Relaxed structures: amorphous SiO2/HfO2 with an oxide layer of 50% Be and 50% Nd

Each slab has the added oxide between SiO2 below and HfO2 above. Learned potentials melted, quenched and relaxed it. DFT then relaxed only its middle, for up to 12 steps.

A slab (Be4Hf24Nd4O106Si24), relaxed in r2SCAN:
162
Lattice="10.5 0 0 0 10.5 0 0 0 29" pbc="T T F"
O 2.996 5.014 5.287
O 5.246 6.572 5.627
O 5.366 3.873 5.688
Si 4.455 5.193 5.99
O 7.318 8.254 6.222
O 0.257 4.085 6.251
O 7.016 1.911 6.426
Si 1.819 4.564 6.354
O 10.146 8.079 6.576
Si 5.887 7.631 6.712
O 3.101 0.407 6.808
Si 5.922 2.995 6.948
O 2.465 3.141 6.875
O 1.563 6.036 7.018
O 4.772 8.794 6.965
Si 8.675 8.676 7.06
O 8.685 10.321 7.109
O 2.119 8.527 7.394
Si 8.118 1.306 7.46
Si 0.922 7.451 7.457
Si 3.418 9.474 7.541
Si 3.167 1.871 7.556
O 9.255 2.443 7.571
O 4.248 5.209 7.647
O 4.739 2.2 7.704
Si 10.026 3.853 7.705
O 6.521 4.073 8.039
O 9.201 5.213 8.105
O 6.17 6.789 8.086
O 8.483 7.932 8.485
Si 5.619 5.339 8.558
O 7.323 1.287 8.875
O 0.644 3.569 8.858
O 2.486 1.594 9.011
Si 9.276 6.598 9.004
O 0.328 7.123 8.95
O 3.622 9.763 9.144
Si 2.775 0.332 9.995
O 5.415 5.418 10.146
O 9.24 0.247 10.337
Si 7.674 0.593 10.257
O 8.727 6.247 10.434
O 1.401 10.077 10.44
Si 0.257 3.289 10.47
O 6.747 9.803 10.46
O 9.169 3.343 10.649
Si 0.128 0.249 11.173
O 0.617 1.827 11.226
O 3.634 0.836 11.274
O 5.115 7.919 11.31
O 1.063 4.427 11.358
Si 4.895 6.307 11.396
O 7.224 1.671 11.484
O 3.347 5.912 11.62
Si 6.356 8.897 11.749
Be 8.245 3.091 11.792
O 3.28 3.328 12.117
Si 2.433 4.693 12.206
O 7.562 8.18 12.446
O 10.283 9.826 12.491
Si 3.575 1.82 12.562
O 5.872 5.875 12.643
Nd 8.603 6.221 12.56
Si 6.47 1.13 12.896
O 5.881 10.08 12.856
O 8.209 3.931 13.048
O 0.27 7.053 13.134
O 5.094 1.918 13.216
O 2.546 1.222 13.649
Si 0.101 8.63 13.583
O 2.128 5.066 13.764
O 7.656 1.336 13.91
Be 0.879 5.926 14.134
O 1.527 9.053 14.196
Si 5.725 6.104 14.257
Be 2.24 10.383 14.335
Be 8.687 4.025 14.477
O 4.472 7.051 14.706
O 5.111 4.632 14.756
O 9.967 4.96 14.768
O 7.183 6.522 14.836
O 9.598 8.483 14.878
Nd 5.098 9.941 15.522
O 7.99 3.423 15.723
O 7.481 9.933 15.715
O 2.813 10.348 15.75
Hf 8.409 1.224 15.778
O 1.321 6.183 15.817
O 10.367 0.977 15.866
Hf 3.486 5.676 15.928
O 5.924 1.681 16.203
Hf 6.085 3.708 16.312
Si 10.452 5.341 16.306
Hf 7.96 8.077 16.252
Nd 1.872 1.802 16.534
Nd 0.93 8.821 16.628
O 5.929 8.273 16.771
O 3.457 3.849 16.899
O 5.458 5.598 17
O 9.456 6.419 16.978
O 0.277 4.021 17.215
O 3.377 6.969 17.507
O 9.214 9.036 17.586
O 4.528 0.132 17.727
O 8.123 1.43 17.758
O 1.691 10.353 18.185
Hf 6.084 1.271 18.283
O 5.79 3.321 18.28
Hf 5.51 7.075 18.3
O 7.471 7.096 18.453
O 0.93 7.418 18.59
O 2.147 2.406 18.804
Hf 3.806 3.659 19.025
Hf 9.389 7.115 19.055
Hf 8.866 0.056 19.172
Hf 0.453 3.569 19.224
Hf 3.285 10.498 19.249
O 6.959 10.273 19.252
O 2.079 4.892 19.368
Hf 2.598 6.814 19.39
O 4.531 5.565 19.648
O 4.074 8.59 19.579
O 4.527 1.726 19.747
O 9.985 1.824 19.72
O 9.912 5.26 19.736
O 9.767 8.882 19.905
O 3.282 0.07 21.407
O 8.533 0.07 21.396
O 3.283 3.549 21.405
O 8.534 3.548 21.397
O 3.296 7.059 21.402
O 8.547 7.059 21.392
O 0.563 0.061 21.602
O 5.811 0.061 21.601
O 0.563 3.554 21.603
O 5.812 3.554 21.601
O 0.574 7.057 21.593
O 5.822 7.058 21.59
Hf 4.695 1.808 21.893
Hf 9.947 1.807 21.886
Hf 4.707 5.307 21.884
Hf 9.959 5.305 21.879
Hf 4.707 8.808 21.886
Hf 9.959 8.808 21.878
Hf 2.037 0.058 22.993
Hf 7.29 0.059 22.985
Hf 2.038 3.554 22.992
Hf 7.29 3.554 22.985
Hf 2.045 7.056 22.986
Hf 7.296 7.057 22.977
O 8.591 5.306 23.348
O 8.592 8.81 23.346
O 0.889 1.807 23.416
O 3.333 1.81 23.374
O 6.142 1.808 23.414
O 8.584 1.808 23.365
O 0.9 5.31 23.41
O 3.341 5.306 23.356
O 6.151 5.312 23.406
O 0.899 8.804 23.409
O 3.341 8.81 23.358
O 6.152 8.805 23.407

A slab (Be4Hf24Nd4O106Si24), relaxed in r2SCAN:
162
Lattice="10.5 0 0 0 10.5 0 0 0 29" pbc="T T F"
O 10.183 8.895 5.414
O 0.717 1.18 5.638
O 9.416 6.224 5.686
O 10.373 3.712 5.763
O 7.665 4.291 6.035
O 4.187 0.811 6.132
Si 0.645 10.102 6.109
O 5.076 3.48 6.177
Si 9.2 7.764 6.18
O 7.568 8.087 6.234
O 2.51 2.918 6.314
Si 9.216 4.729 6.339
O 2.205 9.547 6.265
Si 0.905 2.618 6.44
O 4.89 8.663 6.587
Si 3.995 2.358 6.706
O 5.842 6.102 6.745
Si 6.223 4.49 6.783
Si 3.746 9.859 6.806
Si 6.169 7.696 7.043
O 10.27 10.38 7.443
O 9.73 7.758 7.715
O 9.373 4.705 7.969
O 0.59 2.769 8.06
O 4.166 2.169 8.326
O 6.368 3.982 8.311
O 3.679 10.112 8.426
Si 9.988 9.17 8.456
O 6.127 0.39 8.608
O 6.428 7.874 8.666
Si 10.389 3.931 8.982
Si 4.596 0.791 9.089
O 0.977 9.071 9.077
O 8.571 9.499 9.134
Si 6.903 9.421 9.281
O 9.686 2.837 9.94
Si 6.018 4.072 9.896
O 0.685 4.935 10
O 4.693 3.283 10.424
O 7.285 3.357 10.562
O 4.436 0.782 10.655
Si 1.295 8.901 10.685
O 5.851 5.488 10.75
O 6.451 9.313 10.786
Si 8.595 2.614 11.045
O 1.168 7.305 10.95
O 2.681 9.568 11.184
Si 0.479 5.906 11.31
O 8.345 1.086 11.469
O 9.348 5.892 11.654
O 0.22 9.616 11.672
Si 3.623 0.162 11.931
Si 4.502 2.758 11.96
Be 6.14 9.558 12.193
O 9.169 3.35 12.405
Si 5.651 5.348 12.371
O 3.253 1.749 12.473
O 5.824 2.095 12.553
O 4.464 4.254 12.734
O 1.155 5.47 12.74
Si 8.714 4.871 12.759
O 7.114 4.798 12.943
O 4.748 9.956 12.859
Si 8.259 0.633 13.014
O 7.359 9.809 13.216
O 5.424 6.666 13.256
Si 0.342 9.752 13.303
O 9.788 0.527 13.609
O 1.833 10.15 13.798
Be 6.364 2.607 13.856
O 10.209 8.484 14.034
O 7.671 1.755 14.059
O 9.477 5.104 14.186
Si 0.649 5.171 14.264
O 1.103 3.657 14.639
Si 5.676 6.817 14.894
Nd 5.752 0.091 15.011
O 5.399 2.694 15.074
O 5.97 8.376 15.128
Be 2.17 0.212 15.175
Nd 9.586 2.493 15.271
O 7.173 6.228 15.338
Nd 8.477 8.288 15.365
O 0.953 6.108 15.527
Nd 3.097 2.968 15.566
O 4.479 6.07 15.671
O 3.59 0.503 15.834
O 1.015 1.049 15.869
O 7.7 3.557 16.086
O 8.002 10.436 16.054
Be 6.23 3.099 16.34
Hf 7.743 5.295 17.098
O 5.722 4.301 17.311
O 2.546 4.534 17.322
O 9.75 4.492 17.285
O 9.248 7.03 17.359
O 6.052 1.841 17.519
Hf 0.838 5.842 17.522
O 9.448 1.867 17.602
O 2.588 7.062 17.615
O 5.838 9.869 17.564
O 2.638 2.003 17.71
Hf 4.316 5.836 17.706
O 6.112 6.856 17.737
Hf 0.752 0.747 17.821
Hf 7.726 0.498 17.929
Hf 4.135 0.452 18.039
O 9.926 9.788 18.093
O 2.25 9.927 18.105
O 7.737 4.341 18.994
Hf 5.989 3.198 19.129
Hf 9.518 3.317 19.071
Hf 9.312 8.148 19.112
Hf 6.018 8.332 19.096
Hf 2.512 3.375 19.167
O 0.79 4.485 19.242
Hf 2.623 8.271 19.175
O 7.708 9.504 19.244
O 4.261 4.384 19.325
O 0.709 7.289 19.433
O 4.274 9.504 19.443
O 4.337 1.794 19.598
O 0.746 1.878 19.563
O 7.739 1.86 19.597
O 4.258 7.024 19.565
O 7.725 7.067 19.692
O 2.498 3.002 21.254
O 5.998 2.999 21.255
O 9.504 3.004 21.256
O 6.001 8.248 21.251
O 2.497 8.251 21.253
O 9.509 8.254 21.254
O 5.998 0.472 21.448
O 5.997 5.721 21.448
O 9.498 5.724 21.448
O 2.499 0.474 21.454
O 9.5 0.474 21.453
O 2.495 5.724 21.451
Hf 0.749 1.589 21.741
Hf 4.248 1.588 21.739
Hf 7.748 1.586 21.74
Hf 0.747 6.841 21.737
Hf 4.246 6.836 21.733
Hf 7.747 6.836 21.735
Hf 5.995 4.25 22.839
Hf 2.494 4.251 22.84
Hf 9.498 4.253 22.84
Hf 2.499 9.5 22.84
Hf 5.998 9.498 22.837
Hf 9.501 9.502 22.842
O 0.748 2.959 23.213
O 4.246 2.954 23.213
O 7.744 2.955 23.211
O 0.748 8.207 23.213
O 4.249 8.203 23.206
O 7.749 8.205 23.206
O 0.75 0.15 23.27
O 4.25 0.145 23.265
O 7.746 0.146 23.265
O 0.744 5.402 23.266
O 4.246 5.396 23.261
O 7.746 5.397 23.262

A slab (Be4Hf24Nd4O106Si24), relaxed in r2SCAN:
162
Lattice="10.5 0 0 0 10.5 0 0 0 29" pbc="T T F"
O 1.71 0.561 5.424
O 2.025 3.406 5.551
O 2.77 6.049 5.813
O 9.518 6.581 5.803
O 8.828 3.955 5.862
O 4.935 7.755 5.926
O 2.35 8.626 5.931
O 10.242 9.147 5.897
Si 1.447 2 6.144
O 10.325 1.927 6.267
Si 1.227 9.735 6.267
O 7.623 1.511 6.372
Si 3.375 7.465 6.382
Si 2.111 4.739 6.527
O 7.717 8.217 6.478
Si 8.882 2.516 6.639
Si 9.522 5.212 6.646
Si 9.323 7.994 6.586
Si 6.15 8.318 6.898
O 0.576 4.932 7.026
O 5.924 9.937 6.99
Si 6.875 0.625 7.538
O 2.175 1.933 7.602
O 3.033 4.495 7.823
O 1.116 10.161 7.856
O 8.635 5.38 8.014
O 3.365 7.484 8.007
O 9.944 7.774 8.092
O 8.842 2.826 8.237
O 5.944 7.46 8.278
O 8.086 10.448 8.383
O 5.98 1.523 8.53
Si 1.67 0.915 8.754
Si 8.258 4.146 8.989
Si 4.543 7.228 9.097
O 6.67 3.954 9.212
Si 3.449 4.481 9.358
O 0.427 1.609 9.538
Si 10.453 7.96 9.601
Si 5.773 2.685 9.659
O 4.205 3.114 9.662
O 4.438 5.732 9.666
O 2.751 0.588 9.931
O 1.422 8.615 9.994
Si 8.159 10.03 10.011
O 2.104 4.616 10.25
O 0.135 6.48 10.21
O 9.287 8.888 10.24
O 4.148 8.228 10.29
O 8.959 4.198 10.411
O 6.794 9.633 10.849
O 8.773 0.818 10.857
Si 10.27 1.446 10.988
Si 2.679 8.228 10.978
O 6.179 2.259 11.113
Si 1.268 5.713 11.085
Si 2.462 0.413 11.518
O 2.319 6.824 11.673
O 0.838 0.476 11.802
Be 9.6 4.236 11.795
O 10.119 2.618 12.066
O 2.859 9.431 12.058
O 0.506 5 12.284
Si 6.53 9.601 12.506
O 3.112 1.381 12.613
Nd 7.667 2.423 12.68
O 8.592 4.485 13.012
O 8.015 9.125 13
O 6.159 0.551 13.121
O 5.395 8.728 13.313
O 9.526 0.589 14.086
Nd 1.084 1.704 14.052
Hf 4.234 0.325 14.151
Si 9.01 9.547 14.177
Nd 10.059 5.21 14.4
O 10.058 8.322 14.456
O 4.576 2.07 14.921
Be 5.458 8.396 14.879
O 7.143 2.739 14.993
O 2.443 0.257 15.088
O 10.054 3.03 15.339
O 5.435 7.038 15.533
Si 5.713 2.847 15.748
O 8.273 9.614 15.661
O 5.256 9.79 15.677
O 5.127 4.351 15.98
O 1.55 4.408 16.077
O 8.885 6.149 16.097
Nd 8.572 1.433 16.305
Hf 9.518 8.111 16.424
Be 0.447 3.363 16.583
Si 5.194 5.875 16.57
O 6.046 1.933 17.105
O 0.536 1.812 17.373
O 3.787 6.16 17.489
O 0.411 6.916 17.532
O 0.16 9.454 17.473
O 3.432 9.185 17.558
Hf 5.146 10.458 17.609
O 3.559 1.277 17.717
O 6.394 5.731 17.707
Hf 1.779 5.4 17.778
Hf 8.526 5.507 17.947
O 8.126 7.84 17.869
Hf 1.889 10.487 17.885
O 7.954 3.555 17.987
O 10.38 4.292 18.009
O 7.242 0.172 18.306
O 2.189 3.825 19.001
Be 5.59 5.25 18.977
Hf 7.046 2.224 19.131
O 5.376 9.029 19.107
Hf 0.28 2.648 19.214
O 5.38 3.751 19.219
Hf 3.689 7.833 19.162
Hf 3.743 2.566 19.273
Hf 0.201 8.065 19.302
Hf 7.453 8.882 19.389
O 1.904 9.147 19.463
O 1.847 1.308 19.644
O 9.006 1.73 19.647
O 1.969 6.576 19.614
O 5.301 1.204 19.711
O 9.112 6.335 19.694
O 5.178 6.45 19.785
O 9.247 9.305 19.89
O 0.184 2.486 21.335
O 3.69 2.482 21.341
O 7.19 2.489 21.346
O 0.189 7.732 21.331
O 3.699 7.73 21.337
O 7.205 7.737 21.34
O 0.194 5.204 21.533
O 3.695 5.203 21.537
O 7.194 5.21 21.543
O 0.192 10.458 21.525
O 3.697 10.455 21.529
O 7.195 10.459 21.536
Hf 1.943 1.07 21.814
Hf 5.446 1.073 21.827
Hf 8.943 1.077 21.82
Hf 1.944 6.316 21.818
Hf 5.446 6.321 21.826
Hf 8.947 6.325 21.822
Hf 0.191 3.733 22.925
Hf 3.691 3.732 22.929
Hf 7.192 3.739 22.933
Hf 0.195 8.986 22.915
Hf 3.697 8.984 22.919
Hf 7.2 8.987 22.925
O 1.936 2.436 23.29
O 5.438 2.439 23.303
O 8.944 2.444 23.299
O 1.945 7.689 23.285
O 5.45 7.69 23.295
O 8.955 7.693 23.297
O 1.946 10.13 23.34
O 5.445 10.13 23.349
O 8.948 10.137 23.347
O 1.942 4.88 23.352
O 5.439 4.882 23.357
O 8.944 4.887 23.354

A slab (Be4Hf24Nd4O106Si24), relaxed in r2SCAN:
162
Lattice="10.5 0 0 0 10.5 0 0 0 29" pbc="T T F"
O 8.546 9.016 5.364
O 9.991 1.163 5.561
O 8.214 6.169 5.594
O 1.482 3.083 5.99
O 9.409 3.753 6.007
Si 7.879 7.685 6.128
Si 9.007 10.452 6.116
O 6.736 4.058 6.19
O 7.59 0.715 6.333
O 2.165 5.665 6.273
O 6.249 7.796 6.283
Si 10.462 2.546 6.351
Si 8.198 4.75 6.437
O 4.088 3.887 6.61
O 3.49 7.952 6.577
Si 2.477 4.132 6.758
O 5.176 10.099 6.799
Si 4.969 8.501 7.021
Si 5.566 3.624 7.239
Si 2.273 7.023 7.171
O 0.841 7.789 7.221
Si 6.334 0.602 7.351
O 9.816 9.944 7.441
O 5.664 2.043 7.551
O 8.616 7.689 7.566
O 10.492 2.224 7.933
Si 10.016 8.405 7.942
O 8.33 4.993 8.054
O 2.137 4.033 8.343
O 5.89 4.426 8.637
O 4.992 8.235 8.61
O 6.987 0.029 8.716
O 2.608 6.528 8.696
Si 0.96 3.077 8.993
Si 7.31 4.896 9.318
O 10.352 8.046 9.481
O 6.824 6.41 9.761
O 0.265 4.274 9.86
Si 5.595 7.449 9.917
O 1.525 1.993 10.032
Si 2.746 7.005 10.261
O 8.602 9.583 10.329
Si 7.087 10.005 10.27
O 8.026 3.968 10.4
O 4.31 6.77 10.643
O 2.443 8.564 10.728
O 6.107 8.783 10.7
Si 9.537 8.388 10.843
O 1.72 6.125 11.181
Si 0.865 4.774 11.291
O 9.927 2.21 11.433
O 6.855 0.526 11.553
O 8.869 7.176 11.589
Si 1.077 1.971 11.669
Si 8.946 3.505 11.678
O 2.022 0.486 11.789
O 0.058 9.182 11.827
O 1.857 3.585 11.923
Si 1.643 9.393 11.883
O 9.994 4.705 12.183
O 5.232 3.331 12.323
Nd 4.551 1.312 12.46
O 6.679 5.631 12.729
O 7.837 3.23 12.796
Si 6.446 4.073 13.098
Si 7.47 0.081 13.153
O 7.626 8.992 13.253
O 1.043 2.058 13.398
O 1.872 8.844 13.407
Hf 8.048 6.977 13.452
O 8.743 0.87 13.723
Be 1.922 3.413 13.703
O 6.149 0.671 13.918
Be 0.403 8.432 14.128
O 10.101 7.112 14.23
Be 3.07 9.299 14.323
O 3.427 0.335 14.377
O 1.595 4.764 14.447
O 8.469 5.211 14.575
O 6.171 3.816 14.716
O 3.219 2.914 14.75
Hf 10.272 1.516 14.905
O 3.859 8.176 14.877
O 10.479 9.559 15.074
O 6.783 7.034 15.188
Hf 10.296 5.352 15.389
Si 2.987 1.437 15.532
O 10.047 3.306 15.67
O 1.489 1.215 15.985
Hf 3.019 4.823 15.954
Hf 7.083 5.091 16.023
Nd 6.226 1.56 16.057
Hf 5.199 7.792 16.149
O 4.849 5.607 16.449
O 9.366 0.683 16.584
O 5.912 9.616 16.58
Si 9.995 9.634 16.614
O 1.526 6.177 16.672
O 4.032 1.338 16.792
O 7.494 3.369 17.024
O 9.016 5.803 17
O 8.782 8.733 17.212
O 2.542 3.755 17.453
O 0.783 9.261 17.577
O 3.733 7.861 17.817
O 7.211 0.941 18.061
Hf 8.889 2.2 18.111
O 6.729 7.297 18.053
Hf 1.782 7.451 18.242
Hf 7.007 9.512 18.283
Hf 8.717 6.901 18.609
O 10.238 3.762 18.925
Nd 3.644 0.222 18.968
O 10.259 0.866 18.957
Hf 1.707 3.849 19.213
O 0.029 7.461 19.177
Nd 4.991 6.932 19.467
O 5.41 9.272 19.456
O 2.468 5.775 19.589
O 2.539 2.167 19.828
O 8.126 5.44 19.833
O 8.412 9.05 19.771
O 2.092 9.188 19.8
Hf 10.443 9.714 19.773
O 8.124 2.599 19.853
Be 8.938 4 19.962
O 4.013 0.391 21.484
O 9.266 0.393 21.493
O 4.012 3.894 21.486
O 9.262 3.896 21.493
O 4.014 7.393 21.484
O 9.265 7.392 21.492
O 1.486 0.398 21.684
O 6.738 0.4 21.684
O 1.484 3.897 21.681
O 6.737 3.899 21.684
O 1.487 7.397 21.683
O 6.739 7.399 21.686
Hf 2.6 2.148 21.969
Hf 7.852 2.148 21.976
Hf 2.601 5.647 21.969
Hf 7.853 5.648 21.978
Hf 2.602 9.147 21.969
Hf 7.853 9.148 21.977
Hf 0.018 0.397 23.076
Hf 5.265 0.396 23.069
Hf 0.018 3.897 23.075
Hf 5.265 3.897 23.07
Hf 0.017 7.396 23.075
Hf 5.265 7.397 23.071
O 3.97 2.146 23.439
O 9.222 2.149 23.449
O 3.972 5.649 23.441
O 3.972 9.145 23.442
O 9.224 9.145 23.45
O 1.163 2.148 23.497
O 6.411 2.148 23.497
O 1.165 5.646 23.496
O 6.412 5.647 23.498
O 9.223 5.649 23.451
O 1.164 9.148 23.496
O 6.412 9.15 23.497

A slab (Be4Hf24Nd4O106Si24), relaxed in r2SCAN:
162
Lattice="10.5 0 0 0 10.5 0 0 0 29" pbc="T T F"
O 1.194 2.421 5.431
O 9.444 0.815 5.79
O 1.853 4.984 5.813
O 3.773 2.955 5.856
O 1.628 7.661 5.909
Si 2.246 3.444 6.149
O 3.962 6.274 6.135
O 5.391 8.342 6.065
O 7.312 9.922 6.089
O 5.031 0.62 6.205
O 1.341 10.381 6.21
Si 0.433 1.247 6.253
O 9.752 8.802 6.379
Si 2.404 6.354 6.503
O 6.418 5.698 6.636
Si 0.856 8.887 6.647
Si 8.786 10.09 6.642
Si 5.823 9.786 6.678
Si 4.861 2.137 6.763
O 6.269 3.005 6.775
Si 5.295 6.881 6.778
Si 6.443 4.4 7.628
O 2.088 3.343 7.747
O 0.125 1.775 7.756
O 2.34 6.485 8.133
O 1.108 8.76 8.245
O 4.353 1.982 8.314
O 5.719 9.681 8.307
O 8.699 10.322 8.258
O 5.27 7.155 8.38
O 5.158 4.375 8.623
Si 0.986 2.712 8.736
O 7.704 4.504 8.659
Si 1.553 7.498 9.146
Si 5.941 8.342 9.236
O 0.121 3.906 9.383
Si 4.691 3.072 9.457
O 0.215 6.681 9.592
O 7.563 8.423 9.575
Si 8.227 9.924 9.719
O 1.565 1.815 9.951
O 6.064 2.683 10.149
O 7.215 0.534 10.237
Si 10.308 5.238 10.25
Si 7.442 4.476 10.339
O 2.495 7.861 10.427
O 3.552 3.242 10.588
O 8.738 5.49 10.588
O 5.366 8.018 10.666
O 6.18 5.386 10.898
O 9.386 9.796 10.867
Si 6.971 1.777 11.283
Si 2.358 2.353 11.277
O 7.902 3.226 11.319
Si 5.786 6.788 11.684
O 0.385 5.48 11.756
Si 3.289 8.117 11.886
Nd 9.199 7.418 12.121
O 4.026 9.522 12.08
O 1.415 3.269 12.154
Si 9.461 0.14 12.345
Be 4.344 0.485 12.271
O 2.919 1.239 12.333
O 5.692 1.364 12.297
O 4.275 6.797 12.378
O 0.392 0.768 12.519
O 8.176 1.142 12.49
O 7.016 7.148 12.609
Si 0.982 4.557 13.014
O 2.042 8.137 12.966
Be 1.694 0.543 13.241
O 9.236 9.412 13.357
O 2.21 5.339 13.619
O 10.313 4.167 14.057
O 9.468 6.798 14.193
Nd 6.722 1.553 14.456
Si 2.225 8.655 14.518
O 6.341 9.512 14.638
O 1.798 10.224 14.587
Nd 3.913 5.281 14.899
O 3.84 8.532 14.932
O 4.503 0.735 15.057
O 2.676 3.348 15.375
Hf 9.257 5.236 15.365
Nd 8.484 8.746 15.363
Si 4.931 9.673 15.387
O 5.185 3.27 15.473
O 1.448 7.614 15.466
O 7.819 3.795 15.631
Be 3.868 2.161 15.683
O 7.893 0.464 16.144
O 7.769 6.626 16.085
O 0.248 5.25 16.759
O 2.985 1.653 17.04
Hf 1.648 3.668 16.992
O 2.787 5.587 17.003
O 5.227 9.447 17.04
Hf 6.483 3.635 17.126
O 10.461 9.264 17.073
O 5.467 5.502 17.222
O 0.389 2.021 17.255
O 5.565 1.81 17.416
Hf 1.447 7.159 17.415
O 2.554 8.961 17.365
Hf 1.569 0.22 17.499
Hf 6.918 0.315 17.842
Hf 7.001 6.758 17.874
O 7.763 8.656 17.922
O 7.843 2.475 18.102
O 8.111 5.348 18.545
O 2.846 3.674 18.683
Hf 4.1 1.921 18.799
Hf 9.558 1.991 18.814
Hf 4.021 5.431 18.76
Hf 4.032 8.981 18.783
Hf 9.534 9.087 18.82
O 2.918 7.151 18.97
O 2.914 0.228 19.083
O 0.106 7.331 19.096
O 0.345 0.229 19.224
O 8.384 0.269 19.173
O 5.37 3.753 19.212
O 5.465 7.268 19.221
O 5.425 0.146 19.343
O 10.339 3.834 19.294
Be 9.358 5.049 19.385
O 4.247 1.982 20.929
O 9.497 1.983 20.927
O 4.246 5.485 20.928
O 9.496 5.485 20.926
O 4.245 8.982 20.926
O 9.496 8.985 20.926
O 1.525 1.976 21.124
O 6.774 1.977 21.124
O 1.524 5.474 21.123
O 6.775 5.475 21.125
O 1.524 8.976 21.123
O 6.774 8.976 21.123
Hf 0.411 0.226 21.412
Hf 5.661 0.225 21.411
Hf 0.412 3.726 21.411
Hf 5.662 3.727 21.413
Hf 0.412 7.226 21.41
Hf 5.662 7.226 21.412
Hf 2.997 1.975 22.513
Hf 8.248 1.976 22.513
Hf 2.997 5.475 22.512
Hf 8.248 5.476 22.511
Hf 2.997 8.974 22.511
Hf 8.247 8.976 22.512
O 1.852 0.225 22.938
O 4.293 0.228 22.884
O 7.102 0.226 22.936
O 9.543 0.231 22.885
O 1.851 3.725 22.938
O 4.292 3.73 22.884
O 7.102 3.726 22.94
O 9.543 3.731 22.882
O 1.852 7.224 22.936
O 4.293 7.23 22.885
O 7.103 7.226 22.937
O 9.543 7.231 22.882

A slab (Be4Hf24Nd4O106Si24), relaxed in r2SCAN:
162
Lattice="10.5 0 0 0 10.5 0 0 0 29" pbc="T T F"
O 4.05 3.231 5.45
O 6.595 4.036 5.523
O 1.349 4.02 5.703
O 7.47 6.649 5.714
O 6.12 1.372 5.86
O 3.249 5.728 5.933
O 5.039 7.69 5.869
Si 5.555 2.891 6.035
O 9.084 4.483 6.122
O 6.96 9.418 6.07
Si 2.902 4.169 6.183
Si 7.578 5.099 6.287
Si 6.583 7.89 6.35
O 8.576 0.774 6.542
Si 0.034 3.964 6.687
Si 3.808 7.034 6.697
Si 7.029 0.372 6.796
O 2.605 8.134 6.807
O 0.534 10.145 7.039
O 0.008 2.388 7.075
Si 9.966 0.881 7.352
O 5.448 2.96 7.642
Si 1.488 8.949 7.693
O 2.979 3.756 7.774
O 6.995 5.216 7.823
O 0.316 5.029 7.879
O 6.71 7.757 7.974
O 4.504 6.445 8.071
O 0.514 7.755 8.249
O 6.599 0.377 8.421
Si 6.077 6.374 8.541
Si 4.164 3.02 8.598
O 2.411 9.719 8.778
O 9.461 0.794 8.881
Si 0.559 6.25 8.89
O 3.743 1.508 9.007
Si 3.382 0.098 9.684
O 9.711 6.361 9.856
Si 6.378 0.229 9.965
O 4.536 3.724 9.993
O 1.743 5.878 9.967
O 4.935 9.949 10.028
O 6.258 6.168 10.112
Si 9.17 0.564 10.444
O 7.758 10.171 10.581
O 6.226 1.681 10.718
O 10.467 10.261 10.96
Si 5.297 2.997 11.225
O 2.891 10.438 11.179
O 8.896 1.861 11.386
O 4.157 7.934 11.394
Si 6.664 5.543 11.549
Si 9.557 6.566 11.464
Be 4.281 9.423 11.501
O 6.598 3.908 11.574
Si 1.698 5.278 11.555
O 1.557 3.696 11.69
O 8.17 5.89 11.95
Be 7.471 1.816 11.999
O 9.49 8.091 11.977
O 0.323 5.905 12.199
Si 10.375 9.378 12.344
O 4.39 2.527 12.408
O 2.935 5.891 12.457
O 5.565 5.993 12.63
Si 4.193 6.905 12.594
Be 2.336 10.232 12.614
O 4.762 10.099 12.792
O 1.342 9.088 12.893
Nd 0.445 2.416 13.224
O 6.907 1.296 13.288
O 9.588 10.397 13.341
O 2.399 0.919 13.591
O 7.004 8.797 13.648
Si 5.458 9.112 13.881
O 4.451 7.795 13.993
Hf 4.954 1.655 14.138
Hf 7.996 10.401 14.535
O 5.575 3.277 14.856
O 0.493 3.779 14.858
Si 2.245 0.653 15.233
O 5.504 10.123 15.19
O 0.687 1.074 15.442
O 8.193 1.562 15.647
O 3.473 1.627 15.73
O 2.44 9.607 15.654
O 8.934 9.267 15.916
Nd 6.038 5.05 16.038
Nd 0.541 8.099 16.018
O 10.437 6.004 16.101
Si 0.447 4.49 16.309
O 4.475 6.534 16.59
Be 0.456 1.128 16.948
Nd 4.198 8.83 16.981
O 1.886 4.459 17.111
O 9.869 3.623 17.297
Hf 8.271 2.149 17.489
O 7.153 3.878 17.594
O 2.235 7.481 17.631
O 1.773 1.16 17.703
O 4.5 3.932 17.678
O 7.263 7.78 17.664
Hf 8.539 9.351 17.91
O 4.496 0.398 17.985
O 7.178 0.495 17.989
O 9.821 0.745 17.95
Hf 3.605 2.124 18.003
Hf 3.323 5.627 17.972
O 10.301 8.509 18.207
O 5.308 5.847 19.088
O 5.14 8.837 19.193
O 5.359 2.227 19.444
Hf 6.218 4.021 19.415
Hf 9.657 4.277 19.364
O 0.091 5.933 19.366
Hf 6.526 7.391 19.441
Hf 1.223 7.572 19.427
Hf 5.842 0.239 19.495
Hf 1.01 0.933 19.573
O 0.225 2.682 19.741
O 8.004 2.779 19.684
O 2.727 2.077 19.805
O 7.819 5.639 19.816
O 2.694 6.105 19.799
O 7.671 9.297 19.836
O 1.917 9.472 19.856
O 4.271 0.62 21.436
O 9.52 0.621 21.429
O 4.269 4.116 21.437
O 9.518 4.118 21.431
O 4.266 7.615 21.43
O 9.516 7.616 21.425
O 1.741 0.62 21.63
O 6.988 0.616 21.627
O 1.739 4.117 21.63
O 6.988 4.115 21.629
O 1.735 7.617 21.619
O 6.986 7.616 21.619
Hf 2.855 2.369 21.921
Hf 8.104 2.366 21.914
Hf 2.852 5.869 21.914
Hf 8.102 5.867 21.908
Hf 2.852 9.366 21.912
Hf 8.102 9.366 21.906
Hf 0.266 0.616 23.017
Hf 5.517 0.614 23.021
Hf 0.264 4.117 23.019
Hf 5.516 4.115 23.022
Hf 0.263 7.617 23.011
Hf 5.515 7.614 23.014
O 1.409 2.367 23.444
O 4.218 2.369 23.4
O 6.661 2.364 23.44
O 9.467 2.369 23.391
O 1.408 5.87 23.438
O 4.217 5.87 23.392
O 6.66 5.867 23.436
O 9.465 5.872 23.387
O 1.41 9.364 23.436
O 4.218 9.365 23.386
O 6.662 9.362 23.436
O 9.467 9.368 23.382
